Relaxed structures from a DFT study of Si(OMe)4 adsorbed on α-cristobalite SiO2(101) with 4.9 single silanols per nm²

They can include metastable forms and reference structures, such as a clean host or a free molecule. Learned potentials proposed many of the starting structures, and made any amorphous part.

A slab (C4H28O68Si33), relaxed in r2SCAN+rVV10 with the first 40 atoms held:
133
Lattice="12.8567 0 0 -2.0524 12.6918 0 0 0 29" pbc="T T F"
H 7.08 2.814 5
H 3.353 5.987 5
H -0.375 9.16 5
H 8.755 12.333 5
H 1.73 0.184 5.474
H 10.859 3.357 5.474
H 7.132 6.53 5.474
H 3.405 9.703 5.474
O 5.86 1.102 6.332
O 2.133 4.275 6.332
O 11.262 7.448 6.332
O 7.535 10.621 6.332
Si 6.589 2.542 6.355
Si 2.862 5.715 6.355
Si -0.866 8.888 6.355
Si 8.264 12.061 6.355
Si 2.254 0.294 6.843
O 9.267 0.518 6.773
Si 11.383 3.467 6.843
O 5.539 3.691 6.773
Si 7.656 6.64 6.843
O 1.812 6.864 6.773
Si 3.929 9.813 6.843
O 10.941 10.037 6.773
O 0 2.816 6.898
O 9.129 5.989 6.898
O 5.402 9.162 6.898
O 1.675 12.335 6.898
Si 5.232 0.017 7.345
O 2.383 1.84 7.29
Si 1.505 3.19 7.345
O 11.512 5.013 7.29
Si 10.634 6.363 7.345
O 7.785 8.186 7.29
Si 6.907 9.536 7.345
O 4.058 11.358 7.29
O 7.806 2.577 7.414
O 4.078 5.75 7.414
O 0.351 8.923 7.414
O 9.48 12.096 7.414
Si 9.103 1.72 7.849
Si 10.775 11.24 7.848
O 10.409 2.671 7.865
Si 5.379 4.893 7.852
O 6.681 5.848 7.863
Si 1.649 8.066 7.857
O 2.955 9.017 7.864
O -0.771 12.185 7.866
O 5.28 0.625 8.837
O 1.542 3.79 8.842
O 10.676 7.004 8.823
O 6.932 10.163 8.832
O 8.882 1.157 9.344
O 10.519 10.688 9.341
O 5.196 4.324 9.353
O 1.446 7.523 9.369
O 9.27 5.251 10.179
O 5.488 8.478 10.239
Si 4.643 0.358 10.292
O 0.137 2.078 10.271
Si 0.913 3.5 10.298
Si 10.009 6.69 10.251
Si 6.279 9.892 10.278
O 1.816 11.626 10.274
O 3.617 1.561 10.617
O -0.122 4.699 10.634
O 8.937 7.842 10.607
O 5.266 11.093 10.64
Si 9.411 1.324 10.863
Si 5.683 4.518 10.886
Si 1.917 7.691 10.911
Si 11.038 10.81 10.866
O 10.876 0.676 11.01
O -0.338 10.178 10.962
O 7.165 3.916 11.103
O 3.395 7.082 11.115
O 9.543 2.879 11.294
Si 8.716 4.262 11.344
O 5.78 6.079 11.292
O 5.795 0.365 11.424
Si 12.4 1.057 11.39
O 2.076 3.523 11.421
O 11.166 6.703 11.383
Si 4.939 7.454 11.376
O 2.004 9.237 11.38
O 7.45 9.873 11.397
Si 1.163 10.622 11.363
O -1.701 12.344 11.37
Si 8.752 8.981 11.745
O 8.384 0.553 11.838
Si 3.414 2.678 11.776
O 4.653 3.718 11.832
Si -0.37 5.838 11.752
O 0.882 6.86 11.844
O 10.053 9.932 11.797
Si 5.082 12.223 11.792
O 12.527 1.816 12.817
O 8.931 5.008 12.786
O 5.101 8.153 12.84
O 1.202 11.395 12.793
H 9.834 4.969 13.131
H 3.327 0.979 13.191
O 3.246 1.942 13.21
O -0.713 5.126 13.179
H 8.612 7.294 13.189
H 6 8.224 13.182
O 8.461 8.249 13.174
H -0.409 4.214 13.277
H -0.705 8.757 13.346
H 4.605 10.657 13.304
O 4.986 11.54 13.257
H 0.495 11.127 13.417
H 0.069 1.331 13.568
H 7.46 11.742 13.959
O 9.486 11.551 14.17
C -1.071 9.128 14.303
O -0.902 10.558 14.321
H 10.353 0.549 14.4
H 10.733 8.86 14.402
C 8.255 12.162 14.57
O 0.705 0.367 14.883
Si 10.855 11.561 15.001
H -0.49 8.684 15.113
H 2.037 1.821 15.43
H 8.047 11.962 15.623
H 2.621 0.172 15.687
C 1.746 0.825 15.753
O 10.569 11.142 16.541
H 1.388 0.855 16.785
H -0.364 10.456 16.997
C -1.336 10.636 17.466
H 11.15 9.696 17.876
H -1.206 11.349 18.282

A slab (C4H28O68Si33), relaxed in r2SCAN+rVV10 with the first 40 atoms held:
133
Lattice="12.8567 0 0 -2.0524 12.6918 0 0 0 29" pbc="T T F"
H 7.08 2.814 5
H 3.353 5.987 5
H -0.375 9.16 5
H 8.755 12.333 5
H 1.73 0.184 5.474
H 10.859 3.357 5.474
H 7.132 6.53 5.474
H 3.405 9.703 5.474
O 5.86 1.102 6.332
O 2.133 4.275 6.332
O 11.262 7.448 6.332
O 7.535 10.621 6.332
Si 6.589 2.542 6.355
Si 2.862 5.715 6.355
Si -0.866 8.888 6.355
Si 8.264 12.061 6.355
Si 2.254 0.294 6.843
O 9.267 0.518 6.773
Si 11.383 3.467 6.843
O 5.539 3.691 6.773
Si 7.656 6.64 6.843
O 1.812 6.864 6.773
Si 3.929 9.813 6.843
O 10.941 10.037 6.773
O 0 2.816 6.898
O 9.129 5.989 6.898
O 5.402 9.162 6.898
O 1.675 12.335 6.898
Si 5.232 0.017 7.345
O 2.383 1.84 7.29
Si 1.505 3.19 7.345
O 11.512 5.013 7.29
Si 10.634 6.363 7.345
O 7.785 8.186 7.29
Si 6.907 9.536 7.345
O 4.058 11.358 7.29
O 7.806 2.577 7.414
O 4.078 5.75 7.414
O 0.351 8.923 7.414
O 9.48 12.096 7.414
Si 9.103 1.723 7.839
Si 5.374 4.891 7.846
O 10.41 2.671 7.867
O 6.68 5.843 7.864
Si 1.651 8.064 7.852
O 2.953 9.02 7.864
Si 10.78 11.239 7.857
O -0.773 12.192 7.864
O 5.262 0.655 8.824
O 1.56 3.8 8.836
O 10.684 6.976 8.838
O 6.91 10.17 8.834
O 8.87 1.15 9.326
O 5.153 4.293 9.327
O 1.464 7.481 9.345
O 10.587 10.697 9.37
O 1.814 11.638 10.239
Si 4.629 0.374 10.277
O 0.175 2.118 10.3
Si 0.951 3.54 10.303
O 9.262 5.308 10.28
Si 10.071 6.709 10.303
O 5.573 8.449 10.286
Si 6.306 9.887 10.304
O -0.08 4.734 10.638
O 3.595 1.555 10.65
O 9.052 7.913 10.652
O 5.262 11.048 10.717
Si 9.424 1.324 10.828
Si 5.718 4.466 10.831
O 10.886 0.656 10.95
O 7.187 3.805 10.947
Si 1.993 7.662 10.866
Si -1.758 10.865 10.9
O 3.464 7.025 11.041
O -0.281 10.246 11.075
O 5.86 6.02 11.231
O 9.567 2.868 11.284
Si 8.695 4.232 11.347
O 2.108 9.225 11.259
O 5.809 0.386 11.38
Si 12.386 1.093 11.369
O 2.117 3.55 11.422
O 11.237 6.704 11.421
Si 5 7.383 11.372
O 7.509 9.924 11.388
Si 1.266 10.596 11.358
O -1.666 12.412 11.368
O 8.409 0.545 11.81
Si 3.444 2.697 11.795
O 4.718 3.689 11.833
Si -0.283 5.86 11.787
O 0.96 6.891 11.836
Si 8.814 9.05 11.772
Si 5.079 12.243 11.791
O 10.081 10.052 11.863
O 12.415 1.839 12.815
O 8.79 4.904 12.82
O 1.42 11.269 12.835
O 5.108 7.982 12.872
H -0.356 4.181 13.226
O -0.462 5.14 13.228
H 5.984 8.208 13.203
O 8.482 8.364 13.212
H 2.3 11.237 13.227
H 7.976 11.861 13.217
H 2.923 1.164 13.321
O 3.346 2.027 13.268
H 8.776 7.454 13.332
O 4.88 11.637 13.283
H 6.85 2.449 13.392
H 11.767 1.512 13.468
H 8.988 4.293 13.554
H 5.206 12.243 13.969
C 8.335 12.044 14.229
H 9.341 11.642 14.341
C 6.746 2.079 14.413
O 10.444 0.771 14.466
H 5.816 1.52 14.489
O 7.836 1.188 14.723
O 9.547 3.225 14.878
H 7.67 11.546 14.938
H 6.72 2.92 15.107
H 10.638 4.954 15.052
Si 9.306 1.656 15.233
C 10.502 4.027 15.603
H 11.465 3.515 15.665
H 10.129 4.223 16.608
O 9.455 1.531 16.841
H 8.361 12.436 17.3
H 6.579 12.384 17.369
C 9.514 0.308 17.563
H 9.548 0.547 18.625

A slab (C4H28O68Si33), relaxed in r2SCAN+rVV10 with the first 40 atoms held:
133
Lattice="12.8567 0 0 -2.0524 12.6918 0 0 0 29" pbc="T T F"
H 7.08 2.814 5
H 3.353 5.987 5
H -0.375 9.16 5
H 8.755 12.333 5
H 1.73 0.184 5.474
H 10.859 3.357 5.474
H 7.132 6.53 5.474
H 3.405 9.703 5.474
O 5.86 1.102 6.332
O 2.133 4.275 6.332
O 11.262 7.448 6.332
O 7.535 10.621 6.332
Si 6.589 2.542 6.355
Si 2.862 5.715 6.355
Si -0.866 8.888 6.355
Si 8.264 12.061 6.355
Si 2.254 0.294 6.843
O 9.267 0.518 6.773
Si 11.383 3.467 6.843
O 5.539 3.691 6.773
Si 7.656 6.64 6.843
O 1.812 6.864 6.773
Si 3.929 9.813 6.843
O 10.941 10.037 6.773
O 0 2.816 6.898
O 9.129 5.989 6.898
O 5.402 9.162 6.898
O 1.675 12.335 6.898
Si 5.232 0.017 7.345
O 2.383 1.84 7.29
Si 1.505 3.19 7.345
O 11.512 5.013 7.29
Si 10.634 6.363 7.345
O 7.785 8.186 7.29
Si 6.907 9.536 7.345
O 4.058 11.358 7.29
O 7.806 2.577 7.414
O 4.078 5.75 7.414
O 0.351 8.923 7.414
O 9.48 12.096 7.414
Si 5.376 4.89 7.85
Si 1.651 8.065 7.846
Si 10.779 11.239 7.849
Si 9.107 1.719 7.852
O 10.408 2.676 7.862
O 6.679 5.846 7.864
O 2.952 9.021 7.866
O -0.773 12.191 7.864
O 5.266 0.651 8.827
O 1.55 3.843 8.818
O 10.65 6.996 8.832
O 6.904 10.168 8.831
O 8.94 1.139 9.349
O 5.168 4.294 9.337
O 1.452 7.475 9.336
O 10.574 10.67 9.345
O 0.14 2.145 10.217
Si 4.636 0.421 10.289
Si 0.893 3.577 10.26
O 9.202 5.362 10.283
Si 10 6.768 10.291
O 5.475 8.541 10.315
Si 6.283 9.947 10.304
O 1.785 11.705 10.293
O 3.616 1.631 10.619
O -0.147 4.762 10.604
O 9.01 7.988 10.646
O 5.278 11.16 10.666
Si 9.447 1.369 10.872
Si 5.687 4.506 10.856
Si 1.959 7.675 10.857
Si -1.747 10.862 10.86
O -0.281 10.207 11.025
O 10.921 0.751 11.104
O 7.146 3.854 11.056
O 3.422 7.035 11.081
O 9.565 2.939 11.226
O 5.829 6.075 11.2
O 2.095 9.237 11.244
O -1.603 12.425 11.251
O 5.8 0.449 11.406
Si 12.468 1.11 11.354
O 2.05 3.612 11.392
Si 8.671 4.278 11.37
O 11.18 6.753 11.403
Si 4.966 7.426 11.376
O 7.479 9.962 11.387
Si 1.25 10.613 11.357
Si -0.354 5.891 11.746
O 8.409 0.608 11.845
Si 3.375 2.758 11.755
O 4.638 3.764 11.846
O 0.91 6.902 11.822
Si 8.802 9.125 11.791
Si 5.085 12.308 11.8
O 10.089 10.102 11.853
O -0.171 1.81 12.815
O 1.456 11.261 12.833
O 8.75 4.89 12.868
O 5.243 7.929 12.89
H 0.735 1.779 13.153
O 3.024 2.052 13.183
H -0.441 4.234 13.244
O -0.599 5.184 13.192
H 9.611 5.162 13.203
O 8.64 8.481 13.267
O 4.935 11.683 13.284
H 3.468 1.221 13.382
H 7.812 8.017 13.43
H 4.614 8.503 13.363
H 1.393 10.59 13.543
H 4.136 11.184 13.489
H -0.588 8.82 13.619
H 2.286 6.204 13.742
H 3.971 6.107 14.313
O 1.293 9.053 14.408
C -0.047 8.538 14.522
C 2.924 6.056 14.615
H -0.032 7.45 14.606
O 3.79 9.346 14.745
H 5.745 9.942 14.93
H 2.72 5.075 15.042
Si 2.479 8.625 15.441
H -0.54 8.973 15.393
O 2.649 7.032 15.627
C 4.97 9.518 15.563
H 5.302 8.556 15.959
H 4.753 10.206 16.381
O 2.191 9.239 16.905
H 2.396 7.561 18.119
C 2.497 8.646 18.162
H 3.516 8.9 18.462
H 1.803 9.047 18.899

A slab (C4H28O68Si33), relaxed in r2SCAN+rVV10 with the first 40 atoms held:
133
Lattice="12.8567 0 0 -2.0524 12.6918 0 0 0 29" pbc="T T F"
H 7.08 2.814 5
H 3.353 5.987 5
H -0.375 9.16 5
H 8.755 12.333 5
H 1.73 0.184 5.474
H 10.859 3.357 5.474
H 7.132 6.53 5.474
H 3.405 9.703 5.474
O 5.86 1.102 6.332
O 2.133 4.275 6.332
O 11.262 7.448 6.332
O 7.535 10.621 6.332
Si 6.589 2.542 6.355
Si 2.862 5.715 6.355
Si -0.866 8.888 6.355
Si 8.264 12.061 6.355
Si 2.254 0.294 6.843
O 9.267 0.518 6.773
Si 11.383 3.467 6.843
O 5.539 3.691 6.773
Si 7.656 6.64 6.843
O 1.812 6.864 6.773
Si 3.929 9.813 6.843
O 10.941 10.037 6.773
O 0 2.816 6.898
O 9.129 5.989 6.898
O 5.402 9.162 6.898
O 1.675 12.335 6.898
Si 5.232 0.017 7.345
O 2.383 1.84 7.29
Si 1.505 3.19 7.345
O 11.512 5.013 7.29
Si 10.634 6.363 7.345
O 7.785 8.186 7.29
Si 6.907 9.536 7.345
O 4.058 11.358 7.29
O 7.806 2.577 7.414
O 4.078 5.75 7.414
O 0.351 8.923 7.414
O 9.48 12.096 7.414
Si 9.103 1.72 7.848
Si 10.775 11.239 7.847
O 10.409 2.671 7.865
Si 5.379 4.892 7.852
O 6.681 5.848 7.863
Si 1.649 8.066 7.857
O 2.955 9.017 7.864
O -0.773 12.187 7.867
O 5.268 0.629 8.838
O 1.553 3.807 8.834
O 10.684 7.003 8.823
O 6.927 10.163 8.832
O 8.878 1.157 9.342
O 10.527 10.674 9.339
O 5.198 4.319 9.35
O 1.442 7.52 9.367
O 0.139 2.101 10.24
O 9.261 5.272 10.188
O 5.484 8.486 10.248
Si 4.645 0.359 10.3
Si 0.922 3.52 10.288
Si 10.019 6.701 10.254
Si 6.275 9.9 10.281
O 1.82 11.625 10.274
O 3.615 1.553 10.648
O -0.114 4.715 10.628
O 8.969 7.874 10.603
O 5.271 11.105 10.648
Si 9.418 1.333 10.856
Si 5.688 4.519 10.882
Si 1.923 7.689 10.906
Si 11.049 10.819 10.86
O 10.887 0.687 10.988
O -0.335 10.176 10.979
O 7.169 3.914 11.102
O 3.398 7.069 11.1
Si 12.413 1.07 11.349
O 9.553 2.889 11.278
Si 8.718 4.268 11.346
O 5.79 6.082 11.276
O -1.683 12.362 11.328
O 5.808 0.372 11.421
O 2.078 3.53 11.415
O 11.172 6.709 11.39
Si 4.938 7.45 11.375
O 2.016 9.236 11.368
O 7.449 9.88 11.395
Si 1.173 10.62 11.367
Si 8.758 9.002 11.743
O 8.407 0.558 11.843
Si 3.416 2.688 11.791
O 4.656 3.726 11.832
Si -0.362 5.846 11.755
O 0.889 6.867 11.848
O 10.033 9.996 11.819
Si 5.096 12.237 11.802
O 12.554 1.786 12.798
O 8.934 5.001 12.792
O 5.078 8.128 12.847
O 1.23 11.386 12.796
H 9.834 4.954 13.143
O 3.238 2 13.245
O -0.703 5.123 13.178
H 8.647 7.331 13.218
H 5.971 8.242 13.193
O 8.479 8.281 13.178
H 3.251 1.035 13.268
H -0.379 4.219 13.278
O 5.012 11.573 13.274
H 4.484 10.774 13.368
H 0.493 11.178 13.41
H 0.186 1.279 13.479
H -0.725 8.871 13.465
H 9.112 11.603 13.527
O -0.925 10.74 14.289
H 10.661 9.091 14.434
C -1.131 9.318 14.372
H 10.592 0.284 14.504
C 8.741 11.903 14.511
H 7.816 11.368 14.715
O 0.948 0.516 14.851
H -0.612 8.912 15.244
H 1.698 2.372 15.259
Si -1.584 11.74 15.412
O 9.678 11.579 15.545
C 0.999 1.67 15.709
H 0.008 2.122 15.785
H 1.34 1.394 16.708
H 0.811 10.432 16.705
H 0.946 12.202 16.675
O -0.996 11.451 16.891
C 0.408 11.359 17.12
H 0.571 11.365 18.196

A slab (C4H28O68Si33), relaxed in r2SCAN+rVV10 with the first 40 atoms held:
133
Lattice="12.8567 0 0 -2.0524 12.6918 0 0 0 29" pbc="T T F"
H 7.08 2.814 5
H 3.353 5.987 5
H -0.375 9.16 5
H 8.755 12.333 5
H 1.73 0.184 5.474
H 10.859 3.357 5.474
H 7.132 6.53 5.474
H 3.405 9.703 5.474
O 5.86 1.102 6.332
O 2.133 4.275 6.332
O 11.262 7.448 6.332
O 7.535 10.621 6.332
Si 6.589 2.542 6.355
Si 2.862 5.715 6.355
Si -0.866 8.888 6.355
Si 8.264 12.061 6.355
Si 2.254 0.294 6.843
O 9.267 0.518 6.773
Si 11.383 3.467 6.843
O 5.539 3.691 6.773
Si 7.656 6.64 6.843
O 1.812 6.864 6.773
Si 3.929 9.813 6.843
O 10.941 10.037 6.773
O 0 2.816 6.898
O 9.129 5.989 6.898
O 5.402 9.162 6.898
O 1.675 12.335 6.898
Si 5.232 0.017 7.345
O 2.383 1.84 7.29
Si 1.505 3.19 7.345
O 11.512 5.013 7.29
Si 10.634 6.363 7.345
O 7.785 8.186 7.29
Si 6.907 9.536 7.345
O 4.058 11.358 7.29
O 7.806 2.577 7.414
O 4.078 5.75 7.414
O 0.351 8.923 7.414
O 9.48 12.096 7.414
Si 5.374 4.895 7.835
Si 9.105 1.72 7.854
O 10.408 2.673 7.865
O 6.682 5.843 7.866
Si 1.653 8.063 7.851
O 2.952 9.023 7.862
Si 10.779 11.237 7.856
O -0.774 12.192 7.864
O 5.225 0.648 8.838
O 1.527 3.827 8.825
O 10.668 6.968 8.841
O 6.96 10.185 8.818
O 5.125 4.307 9.311
O 1.495 7.463 9.341
O 8.903 1.16 9.357
O 10.589 10.669 9.358
O 5.53 8.491 10.21
Si 4.599 0.406 10.308
O 0.108 2.144 10.254
Si 0.885 3.568 10.278
O 9.269 5.321 10.344
Si 10.059 6.732 10.314
Si 6.299 9.913 10.256
O 1.76 11.685 10.296
O -0.138 4.765 10.635
O 9.036 7.942 10.637
O 5.266 11.103 10.595
O 3.596 1.603 10.713
Si 5.699 4.506 10.802
Si 9.401 1.334 10.888
O 7.149 3.817 10.912
Si 1.999 7.681 10.866
Si 11.089 10.856 10.89
O 10.879 0.72 11.079
O 3.476 7.069 11.111
O -0.303 10.22 11.102
O 5.877 6.066 11.188
O 2.109 9.25 11.214
O 9.504 2.883 11.341
Si 5.028 7.433 11.335
O -1.651 12.418 11.286
O 5.793 0.402 11.405
Si 12.416 1.1 11.369
O 2.053 3.579 11.391
Si 8.637 4.251 11.376
O 11.23 6.759 11.425
O 7.453 9.925 11.389
Si 1.239 10.6 11.388
Si 5.053 12.219 11.748
O 8.379 0.518 11.843
Si 3.401 2.787 11.805
O 4.669 3.792 11.812
Si -0.296 5.898 11.79
O 0.963 6.91 11.83
Si 8.779 9.074 11.762
O 10.04 10.08 11.852
O 12.546 1.786 12.845
O 8.652 4.932 12.849
O 5.274 8.082 12.815
O 1.397 11.184 12.892
H 6.198 8.097 13.105
O 8.406 8.365 13.184
H 2.298 11.319 13.207
O 4.751 11.484 13.171
H 0.563 1.776 13.252
O 3.2 2.217 13.304
H -0.68 4.289 13.278
O -0.423 5.215 13.251
H 5.055 10.575 13.265
H 8.837 7.527 13.383
H 8.267 4.369 13.55
H 5.839 5.26 13.914
H 9.582 2.46 14.009
H 3.807 2.6 13.963
H 4.089 5.199 14.181
H 5.187 0.633 14.282
O 7.659 2.966 14.529
C 5.058 4.98 14.624
H 8.653 1.15 14.769
C 8.865 2.22 14.793
O 5.109 3.573 14.911
C 5.117 0.53 15.366
H 5.178 5.557 15.544
Si 6.424 2.893 15.605
H 3.308 12.196 15.637
H 4.095 0.756 15.678
H 9.279 2.499 15.763
O 6.037 1.39 16.037
O 6.933 3.703 16.912
H 5.201 4.158 17.98
C 6.197 3.732 18.131
H 6.093 2.726 18.544
H 6.744 4.356 18.835
